Relaxed structures: I4/mmm Ba2ZnN2(001) on P4mm BaTiO3(100)

1 cell of Ba2ZnN2(001) on 1 of BaTiO3(100), with [100] along [010]; the film is strained by −2.6% and −4.1% in the plane and +3.0% along its normal. The learned potential PET-MAD placed the film on the substrate, for up to three pairs of terminations. DFT then relaxed up to 6 Å on each side of the interface, with the rest of the substrate held and the rest of the film rigid, and the same atoms of each slab alone.

The interface (13 Ba, 8 N, 15 O, 5 Ti and 4 Zn atoms), relaxed in r2SCAN+rVV10:
45
Lattice="3.9762 0 0 0 4.0379 0 0 0 57.6" pbc="T T F"
Ba 0.01 0.02 6.939
O 1.981 1.968 6.894
O 3.968 1.98 8.804
Ti 2.004 2.074 8.787
O 1.986 3.969 8.796
Ba 0.004 0.014 10.844
O 1.986 1.972 10.834
O 0 1.974 12.804
Ti 1.988 2.087 12.804
O 1.988 3.953 12.804
Ba 0 0.013 14.792
O 1.988 1.974 14.792
O 0 1.974 16.78
Ti 1.988 2.087 16.78
O 1.988 3.953 16.78
Ba 0 0.013 18.768
O 1.988 1.974 18.768
O 0.03 1.976 20.759
Ti 1.94 2.093 20.763
O 1.998 3.949 20.758
Ba 3.964 0.008 22.722
O 1.996 1.982 22.747
O 0.006 1.991 24.739
O 1.988 3.989 24.74
Ti 1.978 2.042 24.784
Ba 3.973 4.031 26.556
N 1.988 2.001 26.819
Zn 1.988 2.006 28.62
N 1.989 2.014 30.429
Ba 3.975 4.028 30.673
Ba 1.986 2.01 33.141
N 3.975 4.029 33.396
Zn 3.974 4.029 35.22
N 3.975 4.029 37.043
Ba 1.986 2.01 37.298
Ba 3.974 4.029 39.791
N 1.987 2.01 40.047
Zn 1.986 2.01 41.87
N 1.986 2.01 43.693
Ba 3.974 4.029 43.948
Ba 1.983 2.01 46.425
N 3.971 4.034 46.622
Zn 0 4.029 48.437
N 0.006 4.024 50.24
Ba 1.995 2.008 50.711

The strained slab of I4/mmm Ba2ZnN2(001) alone (8 Ba, 8 N and 4 Zn atoms), relaxed in r2SCAN+rVV10:
20
Lattice="3.9762 0 0 0 4.0379 0 0 0 38.4" pbc="T T F"
Ba 3.948 4.013 7.073
N 1.952 1.977 7.458
Zn 1.97 2.002 9.271
N 1.981 2.017 11.093
Ba 3.966 4.029 11.316
Ba 1.981 2.011 13.798
N 3.97 4.03 14.053
Zn 3.968 4.03 15.876
N 3.969 4.029 17.699
Ba 1.98 2.011 17.954
Ba 3.969 4.03 20.448
N 1.981 2.011 20.703
Zn 1.98 2.011 22.526
N 1.981 2.01 24.35
Ba 3.968 4.03 24.604
Ba 1.978 2.011 27.081
N 3.966 4.035 27.279
Zn 3.971 4.03 29.093
N 0.001 4.025 30.896
Ba 1.99 2.009 31.367
